Relaxed crystal structures

CuMg2AlS4 (Pmn21), relaxed in r2SCAN:
{"group": "Pmn2_1", "cell": {"a": 7.738, "b": 6.699, "c": 6.329}, "sites": [["Mg", "4b", 0.2511, 0.3257, 0], ["Cu", "2a", 0, 0.8379, 0.0002], ["Al", "2a", 0, 0.1683, 0.4986], ["S", "4b", 0.2447, 0.3235, 0.388], ["S", "2a", 0, 0.8558, 0.3662], ["S", "2a", 0, 0.1581, 0.8554]]}

Mg2ZnBeSe4 (I-4), relaxed in r2SCAN:
{"group": "I-4", "cell": {"a": 5.723, "c": 11.171}, "sites": [["Mg", "2a", 0, 0, 0], ["Be", "2b", 0, 0, 0.5], ["Mg", "2c", 0, 0.5, 0.25], ["Zn", "2d", 0, 0.5, 0.75], ["Se", "8g", 0.2808, 0.2657, 0.1183]]}

Mg2NCl (R-3m), relaxed in r2SCAN:
{"group": "R-3m", "cell": {"a": 3.293, "c": 17.817}, "sites": [["Mg", "6c", 0, 0, 0.2771], ["N", "3a", 0, 0, 0], ["Cl", "3b", 0, 0, 0.5]]}

Mg3CdS4 (Pm-3m), relaxed in r2SCAN:
{"group": "Pm-3m", "cell": {"a": 5.285}, "sites": [["Cd", "1a", 0, 0, 0], ["Mg", "3c", 0, 0.5, 0.5], ["S", "3d", 0.5, 0, 0], ["S", "1b", 0.5, 0.5, 0.5]]}

MgTe (P42/mnm), relaxed in r2SCAN:
{"group": "P4_2/mnm", "cell": {"a": 7.794, "c": 4.64}, "sites": [["Mg", "4f", 0.1695, 0.1695, 0], ["Te", "4g", 0.1912, 0.8088, 0]]}

MgTe (Pnnm), relaxed in r2SCAN:
{"group": "Pnnm", "cell": {"a": 7.569, "b": 7.936, "c": 4.637}, "sites": [["Mg", "4g", 0.1531, 0.1843, 0], ["Te", "4g", 0.2184, 0.8344, 0]]}
